Relaxed structures from a DFT study of CH2CCHCC adsorbed on Al/Ni-terminated NiAl(110)

They can include metastable forms and reference structures, such as a clean host or a free molecule. Learned potentials proposed many of the starting structures, and made any amorphous part.

A slab (Al32C5H3Ni32), relaxed in rev-vdW-DF2 with the first 32 atoms held:
72
Lattice="9.9787 0 0 -3.3262 9.408 0 0 0 22.5" pbc="T T F"
Ni 0 0 6
Al 2.495 0 6
Ni 4.989 0 6
Al 7.484 0 6
Al -0.832 2.352 6
Ni 1.663 2.352 6
Al 4.158 2.352 6
Ni 6.652 2.352 6
Ni -1.663 4.704 6
Al 0.832 4.704 6
Ni 3.326 4.704 6
Al 5.821 4.704 6
Al -2.495 7.056 6
Ni 0 7.056 6
Al 2.495 7.056 6
Ni 4.989 7.056 6
Al 0.832 1.176 8.037
Ni 3.326 1.176 8.037
Al 5.821 1.176 8.037
Ni 8.316 1.176 8.037
Ni 0 3.528 8.037
Al 2.495 3.528 8.037
Ni 4.989 3.528 8.037
Al 7.484 3.528 8.037
Al -0.832 5.88 8.037
Ni 1.663 5.88 8.037
Al 4.158 5.88 8.037
Ni 6.653 5.88 8.037
Ni -1.663 8.232 8.037
Al 0.832 8.232 8.037
Ni 3.326 8.232 8.037
Al 5.821 8.232 8.037
Ni -0.008 0.024 10.04
Al 2.499 0.009 10.026
Al 4.134 2.322 10.001
Al -0.836 2.379 10.027
Ni 1.66 2.355 10.024
Al 0.819 4.707 10.026
Ni 8.289 4.74 10.043
Al 2.481 7.032 10.038
Ni -0.028 7.061 10.004
Al 7.484 0.017 10.1
Ni 6.629 2.349 10.053
Ni 3.34 4.69 10.065
Al 5.812 4.74 10.091
Ni 4.985 7.071 10.121
Al 7.467 7.053 10.08
Ni 1.695 9.402 10.091
Ni 4.912 3.412 11.886
Ni 3.313 1.175 11.968
Ni 0.002 3.571 11.961
Ni 1.594 5.838 11.965
Ni 3.156 8.127 12.014
Ni -1.629 8.31 11.952
Ni 8.437 1.372 12.07
Al 7.476 3.578 12.089
Ni 6.691 5.87 12.148
Al 0.761 8.208 12.148
Al 5.925 8.288 12.085
Al 0.871 1.225 12.189
Al 5.766 1.212 12.235
Al 2.464 3.517 12.185
Al -0.836 5.913 12.152
Al 4.049 5.816 12.26
C 7.24 0.253 13.154
C 4.321 8.456 13.576
C 5.361 6.231 13.744
C 5.293 7.633 14.145
C 6.385 5.385 14.214
H 6.187 4.313 14.305
H 7.14 5.765 14.914
H 5.915 8.011 14.97

A slab (Al32C5H3Ni32), relaxed in rev-vdW-DF2 with the first 32 atoms held:
72
Lattice="9.9787 0 0 -3.3262 9.408 0 0 0 22.5" pbc="T T F"
Ni 0 0 6
Al 2.495 0 6
Ni 4.989 0 6
Al 7.484 0 6
Al -0.832 2.352 6
Ni 1.663 2.352 6
Al 4.158 2.352 6
Ni 6.652 2.352 6
Ni -1.663 4.704 6
Al 0.832 4.704 6
Ni 3.326 4.704 6
Al 5.821 4.704 6
Al -2.495 7.056 6
Ni 0 7.056 6
Al 2.495 7.056 6
Ni 4.989 7.056 6
Al 0.832 1.176 8.037
Ni 3.326 1.176 8.037
Al 5.821 1.176 8.037
Ni 8.316 1.176 8.037
Ni 0 3.528 8.037
Al 2.495 3.528 8.037
Ni 4.989 3.528 8.037
Al 7.484 3.528 8.037
Al -0.832 5.88 8.037
Ni 1.663 5.88 8.037
Al 4.158 5.88 8.037
Ni 6.653 5.88 8.037
Ni -1.663 8.232 8.037
Al 0.832 8.232 8.037
Ni 3.326 8.232 8.037
Al 5.821 8.232 8.037
Ni 4.961 0.006 10.003
Ni 1.655 2.376 10.041
Al 4.161 2.362 10.026
Al 0.827 4.732 10.027
Ni 3.323 4.708 10.024
Al 5.797 4.675 10.001
Ni -0.027 7.093 10.043
Al 2.482 7.059 10.026
Al 4.143 9.385 10.037
Ni -0.005 0.017 10.121
Ni 6.683 2.346 10.091
Al -0.833 2.37 10.101
Ni 8.291 4.702 10.053
Ni 5.003 7.043 10.065
Al -2.504 7.093 10.091
Al -0.849 9.406 10.079
Ni 6.575 5.766 11.887
Ni 8.143 1.072 12.014
Ni 3.359 1.255 11.952
Ni 4.976 3.527 11.967
Ni 1.664 5.924 11.961
Ni 3.257 8.191 11.965
Al 0.935 1.234 12.086
Al 5.749 1.153 12.149
Ni 0.122 3.727 12.07
Al -0.84 5.932 12.089
Ni -1.625 8.225 12.147
Al 2.533 3.578 12.189
Al 7.427 3.566 12.234
Al 4.127 5.87 12.184
Al 0.827 8.266 12.152
Al 5.711 8.169 12.26
C 8.905 2.607 13.149
C 9.306 1.401 13.575
C -2.955 8.587 13.743
C 0.3 0.58 14.145
C -1.929 7.743 14.214
H -2.123 6.67 14.307
H -1.175 8.126 14.912
H 0.919 0.96 14.97

A slab (Al32C5H3Ni32), relaxed in rev-vdW-DF2 with the first 32 atoms held:
72
Lattice="9.9787 0 0 -3.3262 9.408 0 0 0 22.5" pbc="T T F"
Ni 0 0 6
Al 2.495 0 6
Ni 4.989 0 6
Al 7.484 0 6
Al -0.832 2.352 6
Ni 1.663 2.352 6
Al 4.158 2.352 6
Ni 6.652 2.352 6
Ni -1.663 4.704 6
Al 0.832 4.704 6
Ni 3.326 4.704 6
Al 5.821 4.704 6
Al -2.495 7.056 6
Ni 0 7.056 6
Al 2.495 7.056 6
Ni 4.989 7.056 6
Al 0.832 1.176 8.037
Ni 3.326 1.176 8.037
Al 5.821 1.176 8.037
Ni 8.316 1.176 8.037
Ni 0 3.528 8.037
Al 2.495 3.528 8.037
Ni 4.989 3.528 8.037
Al 7.484 3.528 8.037
Al -0.832 5.88 8.037
Ni 1.663 5.88 8.037
Al 4.158 5.88 8.037
Ni 6.653 5.88 8.037
Ni -1.663 8.232 8.037
Al 0.832 8.232 8.037
Ni 3.326 8.232 8.037
Al 5.821 8.232 8.037
Al 9.139 2.336 10.017
Al 4.159 2.381 10.003
Ni 6.664 2.371 10.008
Al 5.836 4.707 10.039
Al 7.479 7.043 10.011
Al -0.857 9.405 10.032
Ni 6.63 9.386 10.013
Ni 1.661 2.371 10.057
Ni -1.623 4.727 10.098
Al 0.83 4.698 10.148
Ni 3.299 4.727 10.094
Ni 0.005 7.035 10.123
Al 2.498 7.108 10.052
Ni 4.98 7.078 10.055
Ni 1.618 9.405 10.079
Al 4.127 9.396 10.061
Ni 3.319 1.25 11.899
Ni -1.739 8.193 11.927
Ni 8.312 1.156 11.951
Ni 5 3.508 11.965
Ni 6.717 5.876 11.97
Ni 2.011 5.951 12.034
Al 0.842 1.074 12.145
Al 5.815 1.222 12.064
Ni -0.175 3.266 12.106
Al 4.35 5.845 12.134
Al 2.541 3.465 12.229
Al 7.431 3.508 12.196
Al 5.833 8.22 12.172
Ni 3.374 8.28 12.158
Al 0.653 8.38 12.211
Al -0.86 5.911 12.302
C 0.955 4.429 13.033
C 0.718 5.693 13.556
C 1.863 7.911 13.722
C 1.811 6.508 14.025
C 2.913 8.752 14.164
H 6.022 0.407 14.338
H 2.538 6.057 14.722
H 3.694 8.376 14.838

A slab (Al32C5H3Ni32), relaxed in rev-vdW-DF2 with the first 32 atoms held:
72
Lattice="9.9787 0 0 -3.3262 9.408 0 0 0 22.5" pbc="T T F"
Ni 0 0 6
Al 2.495 0 6
Ni 4.989 0 6
Al 7.484 0 6
Al -0.832 2.352 6
Ni 1.663 2.352 6
Al 4.158 2.352 6
Ni 6.652 2.352 6
Ni -1.663 4.704 6
Al 0.832 4.704 6
Ni 3.326 4.704 6
Al 5.821 4.704 6
Al -2.495 7.056 6
Ni 0 7.056 6
Al 2.495 7.056 6
Ni 4.989 7.056 6
Al 0.832 1.176 8.037
Ni 3.326 1.176 8.037
Al 5.821 1.176 8.037
Ni 8.316 1.176 8.037
Ni 0 3.528 8.037
Al 2.495 3.528 8.037
Ni 4.989 3.528 8.037
Al 7.484 3.528 8.037
Al -0.832 5.88 8.037
Ni 1.663 5.88 8.037
Al 4.158 5.88 8.037
Ni 6.653 5.88 8.037
Ni -1.663 8.232 8.037
Al 0.832 8.232 8.037
Ni 3.326 8.232 8.037
Al 5.821 8.232 8.037
Ni 0.015 0.01 10.011
Ni 6.665 2.336 10.05
Ni 1.646 2.369 10.029
Al 4.162 2.35 10.038
Al 9.145 2.353 10.01
Al 0.819 4.692 10.033
Ni 3.318 4.696 10.033
Al 5.831 4.708 10.01
Ni 8.298 4.705 10.008
Al -2.496 7.063 10.029
Al -0.828 9.399 10.039
Ni 4.997 0.009 10.141
Al 7.48 0.002 10.09
Ni 0.034 7.05 10.106
Al 2.487 7.064 10.111
Ni 4.957 7.065 10.075
Ni 3.27 1.205 11.908
Ni 8.388 1.245 11.949
Ni -0.039 3.485 11.935
Ni 5.052 3.531 11.892
Ni 6.662 5.895 11.947
Ni 1.48 5.822 12.017
Ni -1.698 8.236 11.961
Al 4.248 5.811 12.082
Ni 3.442 8.234 12.079
Al 0.839 1.175 12.188
Al 2.507 3.479 12.227
Al 7.499 3.554 12.164
Al -0.908 5.87 12.156
Al 5.859 8.265 12.152
Al 5.866 1.246 12.275
Al 0.738 8.25 12.267
C 2.734 5.022 13.447
C 2.649 6.314 13.62
C 2.052 8.673 13.736
C 2.923 7.621 14.106
C 5.531 0.628 14.234
H 4.602 1.126 14.538
H 6.357 0.818 14.935
H 3.659 7.735 14.912

A slab (Al32C5H3Ni32), relaxed in rev-vdW-DF2 with the first 32 atoms held:
72
Lattice="9.9787 0 0 -3.3262 9.408 0 0 0 22.5" pbc="T T F"
Ni 0 0 6
Al 2.495 0 6
Ni 4.989 0 6
Al 7.484 0 6
Al -0.832 2.352 6
Ni 1.663 2.352 6
Al 4.158 2.352 6
Ni 6.652 2.352 6
Ni -1.663 4.704 6
Al 0.832 4.704 6
Ni 3.326 4.704 6
Al 5.821 4.704 6
Al -2.495 7.056 6
Ni 0 7.056 6
Al 2.495 7.056 6
Ni 4.989 7.056 6
Al 0.832 1.176 8.037
Ni 3.326 1.176 8.037
Al 5.821 1.176 8.037
Ni 8.316 1.176 8.037
Ni 0 3.528 8.037
Al 2.495 3.528 8.037
Ni 4.989 3.528 8.037
Al 7.484 3.528 8.037
Al -0.832 5.88 8.037
Ni 1.663 5.88 8.037
Al 4.158 5.88 8.037
Ni 6.653 5.88 8.037
Ni -1.663 8.232 8.037
Al 0.832 8.232 8.037
Ni 3.326 8.232 8.037
Al 5.821 8.232 8.037
Al 4.172 2.348 10.046
Ni 1.682 2.353 10.011
Al 5.815 4.693 10.023
Ni 8.302 4.68 10.028
Ni 0.014 7.044 10.049
Al -0.797 9.403 10.017
Al 7.551 0.042 10.057
Al -0.822 2.323 10.086
Ni 6.687 2.358 10.051
Al 0.833 4.702 10.062
Ni 3.323 4.705 10.052
Al 2.485 7.03 10.062
Al 7.488 7.03 10.055
Ni 4.969 7.059 10.101
Ni -3.295 9.372 10.088
Ni 1.701 9.386 10.058
Ni -1.598 8.236 11.933
Ni 3.32 8.374 11.907
Ni 3.355 1.141 11.973
Ni 0.021 3.537 11.966
Ni 4.995 3.544 11.974
Ni 6.612 5.817 11.969
Al 0.904 1.186 12.076
Al 5.8 1.246 12.115
Ni 8.379 1.218 12.233
Al 2.515 3.461 12.17
Al 7.489 3.533 12.161
Ni 1.605 5.737 12.15
Al 4.137 5.84 12.166
Al -0.882 5.857 12.152
Al 5.935 8.146 12.219
Al 0.824 8.198 12.168
C 2.433 7.004 13.255
C 5.206 9.212 13.823
C 3.27 7.786 13.885
H 0.331 0.986 14.233
C 9.206 1 14.175
C 4.121 8.635 14.55
H 8.782 1.697 14.909
H 3.998 8.831 15.623
